Relaxed structures: amorphous SiO2/HfO2 with an oxide layer of 50% Ac and 50% Ce

Each slab has the added oxide between SiO2 below and HfO2 above. Learned potentials melted, quenched and relaxed it. DFT then relaxed only its middle, for up to 12 steps.

A slab (Ac4Ce4Hf24O110Si24), relaxed in r2SCAN:
166
Lattice="10.5 0 0 0 10.5 0 0 0 30" pbc="T T F"
O 2.104 0.169 5.519
O 1.002 2.716 5.456
O 2.278 7.878 5.478
O 9.487 4.816 5.574
O 1.642 5.239 5.585
O 3.65 2.209 5.722
O 10.461 9.365 5.781
Si 0.465 4.179 5.999
Si 2.14 1.703 6.071
Si 1.547 9.244 6.06
O 7.857 9.764 6.127
O 6.905 5.936 6.222
O 4.192 6.049 6.164
Si 2.596 6.413 6.183
O 9.032 7.354 6.164
O 5.622 3.816 6.321
Si 8.516 5.862 6.435
O 6.033 1.217 6.493
Si 9.152 8.893 6.593
Si 4.952 2.414 6.669
Si 5.515 5.344 6.836
Si 6.982 0.121 7.195
O 0.287 3.91 7.589
O 2.01 1.713 7.707
O 2.138 6.531 7.738
O 1.738 9.137 7.664
O 8.753 5.523 7.999
O 6.092 9.52 8.025
O 8.085 0.843 8.179
O 4.447 2.524 8.22
O 9.304 9.105 8.228
O 5.449 5.414 8.472
O 3.814 0.083 8.587
Si 2.284 7.912 8.56
Si 3.244 1.565 8.749
Si 9.769 4.477 8.689
O 3.886 8.082 8.809
Si 4.805 9.402 8.996
Si 8.831 10.293 9.236
O 9.042 3.251 9.444
O 0.075 5.347 9.824
O 1.29 7.781 9.819
Si 5.836 5.61 10.018
O 9.948 0.488 10.219
O 6.992 4.549 10.233
O 2.87 1.724 10.28
O 6.476 7.096 10.253
O 7.877 9.504 10.306
O 6.881 1.857 10.401
Si 7.763 3.175 10.441
O 5.338 9.455 10.527
Si 0.756 6.516 10.703
Si 6.678 8.549 10.887
O 4.56 5.324 10.963
O 2.107 6.028 11.419
Si 10.451 0.426 11.788
Si 2.701 2.034 11.846
O 2.7 3.626 11.946
Si 3.298 5.114 11.947
O 10.256 7.016 11.883
O 8.264 3.231 12.024
O 1.186 1.474 12.208
O 0.464 9.463 12.164
Ac 6.785 0.754 12.436
O 6.851 8.703 12.459
O 3.867 1.484 12.826
O 9.327 0.853 12.874
O 6.764 5.316 12.857
Si 0.101 8.142 13.059
Si 7.49 3.978 13.244
O 3.601 5.454 13.505
O 1.448 7.763 13.85
O 6.406 2.892 13.873
O 4.433 8.174 13.969
O 9.376 8.271 14.075
Ac 7.33 7.092 14.228
O 8.636 4.244 14.419
Ce 0.052 1.87 14.692
Hf 2.978 6.9 14.672
O 5.365 0.206 14.767
Ce 4.419 2.24 14.923
O 2.349 2.958 14.931
Si 4.859 9.171 15.146
O 8.648 1.622 15.569
O 1.085 0.418 15.718
O 6.222 8.631 15.843
O 1.574 5.853 16.036
O 3.559 9.274 16.12
O 6.836 5.59 16.339
O 4.14 6.663 16.289
Ce 7.861 3.716 16.39
O 6.112 2.395 16.545
Hf 2.05 4.081 16.565
O 0.175 3.096 16.654
Ac 7.337 0.01 16.779
O 3.66 1.476 17.11
O 4.016 4.11 17.204
Hf 2.327 10.372 17.175
Hf 5.236 5.917 17.62
O 1.031 8.939 17.99
O 9 4.401 18.284
Ac 0.036 6.611 18.272
O 8.806 8.568 18.32
Hf 5.035 2.569 18.39
O 1.126 1.134 18.546
O 9.06 1.157 18.506
O 1.364 4.35 18.515
O 6.284 4.268 18.552
O 5.892 7.711 18.597
O 6.296 0.985 18.742
Hf 10.328 2.877 18.815
Hf 10.17 10 19.084
O 3.756 6.05 19.347
O 3.357 10.102 19.262
O 3.543 2.749 19.792
O 8.698 6.389 19.966
Hf 7.55 8.046 20.002
Ce 4.294 8.174 20.036
Hf 7.61 4.635 20.088
Hf 2.348 1.097 20.191
Hf 7.664 1.274 20.187
Hf 2.465 4.679 20.177
O 8.852 2.939 20.304
O 8.571 9.889 20.418
O 1.14 6.114 20.515
O 1.055 2.824 20.575
O 6.3 2.809 20.625
O 5.946 9.428 20.621
O 0.915 10.065 20.637
O 6.253 6.341 20.673
O 7.491 1.047 22.241
O 7.494 4.554 22.243
O 7.492 8.046 22.247
O 2.244 1.051 22.253
O 2.247 4.548 22.259
O 2.244 8.044 22.253
O 4.964 1.039 22.441
O 10.22 1.049 22.442
O 4.97 4.542 22.45
O 10.221 4.546 22.447
O 4.968 8.04 22.447
O 10.219 8.047 22.441
Hf 0.838 2.797 22.741
Hf 6.081 2.791 22.725
Hf 0.838 6.297 22.738
Hf 6.087 6.292 22.735
Hf 0.836 9.796 22.732
Hf 6.082 9.792 22.73
Hf 3.5 1.039 23.838
Hf 8.747 1.046 23.826
Hf 3.503 4.539 23.843
Hf 8.748 4.546 23.83
Hf 3.5 8.038 23.838
Hf 8.751 8.046 23.829
O 2.208 2.791 24.216
O 7.456 2.799 24.192
O 2.208 6.298 24.215
O 7.457 6.297 24.209
O 2.208 9.796 24.204
O 7.456 9.802 24.199
O 4.652 2.786 24.26
O 9.896 2.795 24.262
O 4.652 6.288 24.265
O 9.897 6.298 24.256
O 4.651 9.789 24.263
O 9.897 9.796 24.255

A slab (Ac4Ce4Hf24O110Si24), relaxed in r2SCAN:
166
Lattice="10.5 0 0 0 10.5 0 0 0 30" pbc="T T F"
O 3.56 4.599 5.436
O 1.228 3.155 5.638
O 6.222 5.467 5.69
O 5.62 2.829 5.762
O 1.014 5.761 5.788
O 0.452 0.403 6.033
O 6.392 0.08 6.147
Si 5.069 4.354 6.082
Si 2.032 4.522 6.087
O 8.871 6.285 6.103
O 6.923 8.059 6.211
O 0.21 8.219 6.293
Si 7.275 6.494 6.445
Si 0.953 1.858 6.599
Si 10.4 6.647 6.59
Si 6.131 1.59 6.714
Si 7.186 9.444 7.026
Si 10.399 9.663 6.966
O 8.786 9.761 7.136
O 2.431 1.623 7.209
O 7.603 1.926 7.273
O 10.278 2.245 7.654
O 4.848 4.446 7.689
O 2.263 4.556 7.699
O 5.017 1.381 7.867
O 8.531 4.134 8.029
O 7.056 6.276 8.036
Si 8.781 2.547 8.161
O 0.083 6.417 8.2
Si 3.51 1.493 8.401
O 0.661 9.747 8.411
O 6.623 9.384 8.561
Si 3.548 4.322 8.658
Si 7.683 5.137 8.967
O 3.064 0.186 9.21
O 3.448 2.837 9.306
Si 1.662 10.065 9.615
O 8.767 2.039 9.667
Si 10.216 6.386 9.779
O 6.668 4.327 9.934
O 3.688 5.326 9.897
O 8.717 5.849 9.985
Si 6.459 9.544 10.19
O 0.862 0.68 10.458
O 0.784 5.415 10.52
O 2.029 8.787 10.535
O 10.2 7.779 10.648
O 7.884 10.212 10.6
O 6.245 8.074 10.835
Si 8.188 1.247 10.933
O 5.386 0.008 10.999
O 6.925 2.11 11.428
Si 6.605 3.706 11.457
Si 3.999 5.118 11.47
Si 0.919 8.289 11.617
O 5.02 3.917 11.855
Si 0.448 0.664 12.001
O 4.476 6.521 12.028
O 9.366 1.175 12.053
Si 1.164 5.447 12.114
O 2.621 4.68 12.258
Si 5.556 7.691 12.278
O 7.62 4.331 12.501
O 1.424 7.028 12.481
O 0.57 9.605 12.53
Si 4.963 0.065 12.629
O 1.152 1.807 12.842
O 4.746 8.956 12.899
O 3.669 0.919 13.031
O 0.05 4.752 12.995
O 6.644 7.211 13.341
O 6.128 0.497 13.739
Ce 8.505 5.971 13.78
Ce 9.806 2.659 13.973
Ce 2.99 2.89 14.166
O 9.68 7.386 14.418
O 9.45 0.97 14.954
O 4.958 2.538 15.056
O 8.879 4.036 15.12
Si 5.718 1.097 15.257
O 3.53 7.822 15.262
O 1.554 2.123 15.378
O 2.107 4.664 15.384
Ac 2.224 9.811 15.626
Ac 5.918 8.026 15.829
O 7.792 6.361 15.919
O 4.747 0.011 15.996
O 7.021 1.309 16.217
Hf 2.686 6.423 16.278
O 1.02 7.624 16.257
O 8.302 9.075 16.496
Hf 9.536 7.414 16.561
O 4.62 5.71 16.746
Hf 8.89 0.446 16.825
O 0.326 10.384 16.943
Ac 7.217 4.135 17.018
Ce 0.832 3.61 17.205
O 9.892 5.436 17.483
O 9.314 2.437 17.681
O 5.652 8.239 18.112
O 2.54 4.34 18.234
O 1.936 1.94 18.255
O 2.763 6.978 18.266
O 2.661 9.709 18.268
O 5.841 2.801 18.493
O 9.453 7.676 18.592
Hf 1.006 0.206 18.812
Ac 5.218 0.277 18.801
Hf 4.128 5.513 18.761
O 9.338 0.234 19.019
O 6.12 5.531 19.147
O 0.301 3.899 19.539
Hf 9.656 5.72 19.537
O 8.207 4.142 19.628
Hf 9.315 2.353 19.82
Hf 6.042 7.706 19.948
Hf 2.639 8.247 19.893
Hf 2.495 2.937 19.995
O 7.241 9.37 20.003
Hf 6.223 3.618 20.194
Hf 9.143 8.85 20.157
O 0.788 9.232 20.158
O 4.162 4.089 20.252
O 4.358 9.15 20.26
O 3.839 1.501 20.392
O 4.121 6.726 20.44
O 0.683 1.542 20.462
O 7.487 1.805 20.477
O 0.633 6.577 20.491
O 7.966 6.857 20.474
O 2.39 2.749 22.099
O 5.893 2.752 22.096
O 9.384 2.755 22.1
O 2.406 7.998 22.092
O 5.899 8.002 22.092
O 9.392 8.003 22.098
O 2.395 0.223 22.288
O 5.899 0.226 22.287
O 9.397 0.225 22.29
O 2.398 5.471 22.291
O 5.898 5.473 22.294
O 9.398 5.477 22.301
Hf 0.646 1.339 22.581
Hf 4.146 1.34 22.576
Hf 7.646 1.344 22.579
Hf 0.651 6.586 22.581
Hf 4.15 6.589 22.578
Hf 7.647 6.592 22.584
Hf 2.396 4.003 23.684
Hf 5.895 4.003 23.684
Hf 9.394 4.004 23.688
Hf 2.401 9.251 23.677
Hf 5.899 9.254 23.676
Hf 9.398 9.255 23.681
O 0.655 7.957 24.048
O 4.154 7.96 24.049
O 0.64 2.707 24.054
O 4.145 2.709 24.051
O 7.639 2.711 24.056
O 0.65 5.149 24.114
O 4.144 5.152 24.109
O 7.645 5.154 24.113
O 7.644 7.962 24.056
O 0.648 10.398 24.107
O 4.147 10.402 24.101
O 7.65 10.405 24.104

A slab (Ac4Ce4Hf24O110Si24), relaxed in r2SCAN:
166
Lattice="10.5 0 0 0 10.5 0 0 0 30" pbc="T T F"
O 8.038 7.598 5.434
O 1.297 8.131 5.52
O 9.515 9.741 5.457
O 1.614 5.299 5.637
O 1.598 0.231 5.684
O 8.597 4.931 5.82
O 2.584 2.646 5.934
O 6.602 9.758 5.913
Si 0.568 9.525 6.017
Si 8.099 9.102 6.064
O 4.185 0.449 6.395
O 0.085 3.268 6.432
Si 1.607 3.85 6.441
Si 8.619 6.443 6.398
Si 1.216 6.733 6.36
Si 2.69 1.112 6.516
O 10.165 6.702 6.8
Si 9.147 3.828 6.895
O 7.977 2.748 7.061
Si 5.559 10.349 7.053
O 0.426 9.484 7.643
O 2.138 6.81 7.695
O 8.351 9.051 7.676
O 6.371 1.012 7.8
O 7.773 6.522 7.771
O 2.039 4.202 7.96
O 2.243 1.185 8.086
O 9.152 0.88 8.261
Si 7.746 1.691 8.257
O 5.19 9.317 8.285
O 9.245 4.48 8.403
Si 9.56 9.828 8.431
Si 2.451 5.575 8.708
O 6.657 4.666 9.03
Si 8.066 5.465 8.951
O 4.051 5.562 8.953
Si 2.017 0.684 9.585
O 4.719 3.088 9.63
Si 5.183 4.635 9.666
Si 4.462 9.627 9.719
O 2.834 9.771 9.695
O 7.538 2.051 9.845
O 9.865 9.043 9.801
O 0.52 0.976 10.076
O 1.663 5.548 10.118
O 4.998 0.556 10.344
O 8.443 6.024 10.419
O 2.73 1.784 10.591
Si 4.353 2.015 10.786
O 5.061 8.553 10.753
O 5.248 5.158 11.163
O 8.531 0.06 11.282
Ce 0.611 2.92 11.284
Si 9.724 9.462 11.337
Si 7.878 1.586 11.387
Si 1.391 6.231 11.593
O 1.685 7.804 11.578
O 8.96 2.638 11.938
O 10.367 5.844 11.887
O 8.957 8.212 12.04
Si 8.755 6.529 12.053
Ce 6.493 9.257 12.123
O 6.961 6.88 12.191
O 0.468 9.929 12.243
O 4.551 2.507 12.252
O 6.698 1.116 12.393
Si 5.948 5.624 12.521
O 2.388 5.47 12.606
Si 1.563 8.851 12.838
O 3.005 9.571 13.02
O 0.819 3.044 13.1
O 6.501 4.375 13.362
O 4.793 6.396 13.364
O 8.677 6.054 13.62
Si 3.458 5.602 13.829
O 5.441 9.033 13.903
Hf 5.349 2.619 14.142
O 1.027 8.141 14.142
O 3.881 4.125 14.343
Si 3.997 9.731 14.315
Ac 9.086 3.784 14.384
O 4.359 0.783 14.561
O 7.171 2.374 14.88
O 2.941 6.391 15.118
O 3.203 9.259 15.652
Ac 7.022 7.035 15.868
Hf 1.592 7.806 16.072
O 9.698 2.272 16.303
O 4.859 2.531 16.334
O 2.051 2.134 16.58
O 8.577 5.145 16.624
O 0.858 5.987 16.603
Ac 3.16 4.481 16.716
O 0.267 9.101 16.738
O 5.934 8.961 16.793
Ce 3.584 0.825 16.928
O 5.428 5.734 16.969
Ac 7.293 2.278 17.274
Hf 0.316 2.035 17.836
Hf 10.02 5.345 17.971
O 2.113 7.875 18.245
O 1.118 3.93 18.331
O 1.742 0.356 18.447
O 7.125 0.229 18.633
O 7.171 7.284 18.555
O 9.851 7.328 18.551
O 9.218 3.228 18.745
Hf 5.94 9.103 18.718
Hf 0.403 9.155 18.71
O 9.787 0.545 18.839
O 6.532 3.979 18.906
Hf 5.715 5.825 18.935
O 4.292 10.235 18.941
O 3.72 5.407 19.113
O 3.606 2.232 19.183
O 4.796 7.614 19.703
O 9.374 5.452 20.029
Hf 2.873 7.31 20.009
Hf 2.856 0.498 20.131
Ce 2.523 3.827 20.097
Hf 8.325 0.206 20.231
Hf 8.032 3.914 20.238
Hf 8.506 7.31 20.171
O 9.597 9.034 20.365
O 1.927 9.122 20.574
O 7.44 2.026 20.743
O 6.934 5.714 20.737
O 1.728 5.777 20.734
O 7.062 9.073 20.651
O 1.553 1.971 20.76
O 3.006 0.354 22.359
O 8.257 0.354 22.363
O 3.004 3.854 22.361
O 8.256 3.853 22.365
O 3.006 7.354 22.358
O 8.258 7.353 22.364
O 0.478 0.354 22.552
O 5.728 0.354 22.556
O 0.476 3.855 22.556
O 5.726 3.852 22.555
O 0.477 7.354 22.555
O 5.73 7.353 22.555
Hf 1.592 2.105 22.843
Hf 6.844 2.104 22.848
Hf 1.592 5.605 22.842
Hf 6.843 5.602 22.846
Hf 1.593 9.104 22.84
Hf 6.844 9.103 22.845
Hf 4.256 0.352 23.945
Hf 9.509 0.352 23.947
Hf 4.255 3.851 23.946
Hf 9.506 3.853 23.949
Hf 4.257 7.352 23.942
Hf 9.507 7.354 23.948
O 2.961 2.105 24.317
O 8.213 2.106 24.323
O 2.96 5.608 24.316
O 8.211 5.605 24.322
O 2.962 9.107 24.315
O 8.212 9.106 24.321
O 0.154 2.102 24.369
O 5.403 2.103 24.372
O 0.154 5.604 24.37
O 5.401 5.601 24.368
O 0.155 9.104 24.368
O 5.403 9.102 24.368

A slab (Ac4Ce4Hf24O110Si24), relaxed in r2SCAN:
166
Lattice="10.5 0 0 0 10.5 0 0 0 30" pbc="T T F"
O 3.55 8.438 5.333
O 6.117 7.909 5.394
O 0.806 8.001 5.527
O 8.722 7.001 5.565
O 2.307 5.9 5.774
O 5.354 0.035 5.992
O 6.654 5.325 6.035
Si 2.321 7.546 5.955
Si 4.986 8.916 6.019
Si 7.18 6.887 6.125
O 6.625 2.439 6.397
Si 10.06 7.42 6.431
Si 6.469 0.862 6.917
O 7.717 10.283 6.861
O 0.992 3.598 6.968
Si 6.401 3.985 6.978
Si 1.484 5.181 7.022
O 0.138 6.085 7.192
O 4.889 4.062 7.547
O 9.618 8.591 7.483
O 7.299 7.582 7.611
O 2.421 7.739 7.57
O 4.834 8.659 7.626
Si 8.091 9.01 7.848
O 7.447 4.266 8.177
O 2.571 5.163 8.248
Si 1.266 2.675 8.303
O 0.709 1.144 8.415
Si 3.432 8.661 8.42
O 2.777 10.134 8.413
O 6.251 1.048 8.542
O 2.889 2.609 8.494
Si 3.678 4.028 8.614
O 7.703 9.408 9.346
Si 1.577 0.14 9.389
O 0.731 3.517 9.598
Si 7.441 4.832 9.712
Si 6.984 0.291 9.786
O 0.694 9.332 9.831
O 8.743 5.772 9.913
O 3.713 8.106 9.88
O 4.095 4.203 10.148
O 8.263 1.145 10.294
O 6.156 5.661 10.298
O 7.486 3.571 10.723
O 2.088 0.779 10.776
O 5.896 10.495 10.918
Si 0.617 3.732 11.191
Si 4.923 5.097 11.209
Si 9.447 6.173 11.314
Si 8.33 2.362 11.355
O 9.807 7.735 11.394
Si 3.471 7.893 11.434
Si 0.525 8.805 11.354
O 0.312 5.315 11.483
O 9.851 2.812 11.624
O 3.924 6.349 11.723
O 1.908 8.046 11.836
O 1.826 3.402 12.214
O 4.358 8.883 12.328
O 0.124 9.985 12.376
Si 5.337 10.19 12.418
O 8.413 5.81 12.503
O 5.082 4.321 12.598
O 7.696 1.783 12.71
O 4.497 0.951 12.979
Ce 1.985 1.112 12.961
O 6.567 9.857 13.424
Ce 8.701 10.332 13.6
Ce 2.91 5.032 13.688
O 10.335 1.649 14.147
Si 8.345 5.479 14.08
Ac 5.856 2.482 14.336
O 8.523 3.863 14.298
O 2.311 10.36 14.385
O 6.88 5.882 14.602
O 3.527 3.348 14.754
O 9.477 6.254 14.878
Si 9.342 2.622 14.984
O 1.725 5.607 15.172
O 9.291 9.212 15.178
O 4.391 6.149 15.362
O 8.203 1.528 15.455
Si 5.919 6.186 15.88
O 10.156 3.134 16.297
O 5.391 1.118 16.444
Ac 3.543 9.797 16.422
Ce 0.022 7.157 16.451
O 1.203 8.678 16.649
O 6.28 7.535 16.699
Ac 10.008 0.248 16.902
O 6.062 4.863 16.876
Ac 3.462 4.388 17.032
O 1.821 0.961 17.097
O 1.265 5.612 17.921
Hf 0.062 4.024 18.055
Hf 6.244 1.052 18.246
O 8.834 4.909 18.225
O 8.911 7.626 18.248
O 5.419 9.661 18.293
O 5.203 2.944 18.424
Hf 6.883 8.179 18.509
O 7.932 10.079 18.631
O 7.74 2.476 18.824
Hf 6.754 4.292 18.76
O 2.948 9.848 18.825
O 2.602 2.912 18.905
O 3.692 6.127 18.86
O 10.488 2.231 19.015
Hf 1.797 0.999 19.067
O 6.75 6.267 19.293
O 0.253 10.193 19.275
Hf 1.809 6.138 19.952
Hf 9.081 6.254 19.989
O 5.307 1.029 20.089
O 0.12 4.685 20.086
O 0.243 7.364 20.149
Hf 4.292 9.727 20.23
Hf 4.118 2.845 20.266
O 5.596 8.197 20.283
Hf 9.214 9.602 20.258
Hf 9.104 2.729 20.368
O 5.489 4.372 20.433
Hf 4.83 6.33 20.463
O 8.09 4.433 20.749
O 2.891 1.026 20.831
O 3.022 7.7 20.81
O 8.157 7.96 20.783
O 8.472 0.902 20.867
O 2.908 4.618 20.876
O 4.147 2.704 22.448
O 9.396 2.701 22.447
O 4.148 6.193 22.447
O 9.396 6.198 22.446
O 4.15 9.694 22.442
O 9.403 9.696 22.446
O 1.617 2.696 22.637
O 6.868 2.698 22.641
O 1.618 6.195 22.638
O 6.869 6.196 22.643
O 1.623 9.697 22.645
O 6.873 9.695 22.635
Hf 2.734 0.948 22.927
Hf 7.986 0.948 22.923
Hf 2.737 4.447 22.929
Hf 7.986 4.447 22.929
Hf 2.737 7.945 22.925
Hf 7.989 7.946 22.928
Hf 0.148 2.697 24.032
Hf 5.399 2.696 24.034
Hf 0.151 6.196 24.032
Hf 5.4 6.194 24.035
Hf 0.149 9.695 24.034
Hf 5.402 9.694 24.026
O 4.103 0.949 24.398
O 6.544 0.944 24.448
O 9.35 0.95 24.399
O 4.104 4.454 24.407
O 9.355 4.454 24.404
O 4.106 7.947 24.397
O 9.357 7.948 24.404
O 1.293 0.948 24.456
O 1.297 4.444 24.455
O 6.548 4.443 24.459
O 1.299 7.944 24.454
O 6.549 7.948 24.455

A slab (Ac4Ce4Hf24O110Si24), relaxed in r2SCAN:
166
Lattice="10.5 0 0 0 10.5 0 0 0 30" pbc="T T F"
O 10.174 3.996 5.365
O 0.719 6.55 5.433
O 10.313 9.225 5.526
O 7.575 3.194 5.667
O 2.319 4.42 5.744
O 6.128 1.006 5.843
O 9.475 1.37 5.756
O 4.923 3.544 6.018
Si 0.816 5 5.997
Si 9.132 2.937 6.074
Si 0.765 8.012 6.137
O 2.261 8.677 6.197
Si 6.217 2.586 6.344
O 4.152 6.164 6.286
Si 10.264 0.127 6.41
O 5.412 8.695 6.42
Si 3.755 4.588 6.516
O 3.888 0.28 6.596
O 1.303 0.606 6.626
Si 5.433 10.312 6.737
Si 2.505 10.096 6.999
Si 4.936 7.294 7.162
O 0.504 5.069 7.595
O 6.242 6.45 7.609
O 9.269 3.171 7.678
O 0.287 7.834 7.681
O 9.679 10.195 7.873
O 6.409 2.52 7.969
O 8.171 8.088 8.031
O 3.454 4.271 8.08
O 6.099 10.469 8.22
Si 9.619 8.668 8.431
Si 9.75 4.507 8.463
O 4.032 7.667 8.466
O 8.523 5.543 8.589
Si 7.463 6.754 8.602
O 2.544 9.824 8.591
Si 6.594 1.3 9.031
Si 3.411 8.779 9.475
O 8.059 1.149 9.64
Si 3.365 4.502 9.657
O 10.346 3.987 9.871
O 5.422 1.575 10.141
O 2.412 5.736 10.056
O 9.517 8.639 10.056
O 7.13 6.763 10.192
O 2.463 3.235 10.289
O 4.824 4.579 10.307
O 4.516 9.501 10.413
O 2.305 8.237 10.499
Si 0.906 3.307 10.885
O 7.156 3.395 11.088
O 7.064 9.519 11.132
Si 2.088 6.825 11.21
O 0.449 1.864 11.356
Si 8.612 8.985 11.402
Ce 3.819 1.47 11.493
Ce 8.581 1.807 11.573
Si 5.826 4.149 11.568
Si 7.663 6.285 11.684
O 0.573 6.797 11.742
Si 5.556 9.423 11.724
O 8.943 5.273 11.935
O 0.922 4.301 12.188
O 9.432 10.108 12.187
O 6.367 5.526 12.299
O 8.299 7.651 12.298
O 3.115 6.558 12.447
O 4.814 3.325 12.533
O 5.112 0.189 12.618
Si 10.399 5.573 12.591
O 5.191 8.107 12.572
O 7.413 1.274 13.179
O 2.822 1.684 13.261
Si 3.806 7.79 13.421
O 2.734 8.97 13.429
Ac 0.892 0.014 13.79
Ac 2.963 4.45 14.056
O 0.074 5.701 14.148
O 9.602 1.708 14.513
Si 8.001 1.526 14.688
O 4.114 6.961 14.77
Ac 4.819 1.278 15.159
O 7.007 2.691 15.209
O 4.952 9.515 15.576
O 7.635 0.286 15.688
O 1.987 2.569 15.86
O 4.386 3.747 15.945
O 1.978 5.384 15.992
O 0.709 10.203 16.148
Hf 10.429 5.593 16.241
O 9.199 7.163 16.225
O 9.32 3.984 16.26
Hf 4.669 7.927 16.555
Ce 0.139 2.105 16.775
O 6.329 6.63 16.902
Ac 6.942 4.081 17.147
Hf 2.899 4.105 17.274
O 2.937 8.347 17.374
Hf 1.015 8.704 17.511
Hf 7.368 0.193 17.67
O 5.775 1.519 17.745
Hf 7.931 7.375 17.771
O 8.655 1.782 18.044
O 0.872 3.949 17.996
O 0.557 6.716 17.986
O 8.884 9.257 17.992
O 6.005 9.05 18.071
O 4.039 5.481 18.213
O 8.64 5.638 18.503
O 0.912 1.446 18.749
O 3.396 2.63 18.704
O 0.72 9.276 19.266
Hf 5.134 2.109 19.617
Hf 10.41 5.651 19.583
O 6.892 3.066 19.676
O 7.444 0.195 19.831
O 7.6 7.996 19.86
Hf 9.37 9.209 20.049
Hf 8.558 2.084 20.103
Ce 1.596 2.663 20.086
O 1.866 5.035 20.068
Hf 3.76 5.669 20.14
Hf 5.943 9.05 20.105
O 4.873 0.36 20.542
O 9.935 3.679 20.467
O 4.738 7.449 20.546
O 4.56 3.93 20.631
O 10.058 7.314 20.61
O 9.857 0.584 20.704
O 3.304 2.177 22.268
O 8.554 2.179 22.272
O 3.295 5.663 22.27
O 8.545 5.663 22.272
O 3.302 9.167 22.269
O 8.554 9.167 22.27
O 0.578 2.169 22.462
O 5.829 2.172 22.465
O 0.572 5.665 22.467
O 5.821 5.671 22.471
O 0.578 9.164 22.459
O 5.824 9.168 22.466
Hf 4.713 0.421 22.754
Hf 9.965 0.416 22.752
Hf 4.708 3.92 22.757
Hf 9.955 3.916 22.758
Hf 4.708 7.418 22.758
Hf 9.96 7.414 22.755
Hf 2.044 9.164 23.85
Hf 2.045 2.168 23.85
Hf 7.296 2.171 23.855
Hf 2.04 5.663 23.854
Hf 7.292 5.669 23.858
Hf 7.294 9.168 23.852
O 3.336 0.42 24.219
O 8.588 0.421 24.219
O 3.332 3.917 24.228
O 8.582 3.919 24.233
O 3.332 7.416 24.225
O 8.584 7.416 24.223
O 0.897 0.414 24.277
O 6.148 0.42 24.28
O 0.89 3.915 24.284
O 6.141 3.919 24.286
O 0.893 7.417 24.282
O 6.143 7.423 24.288
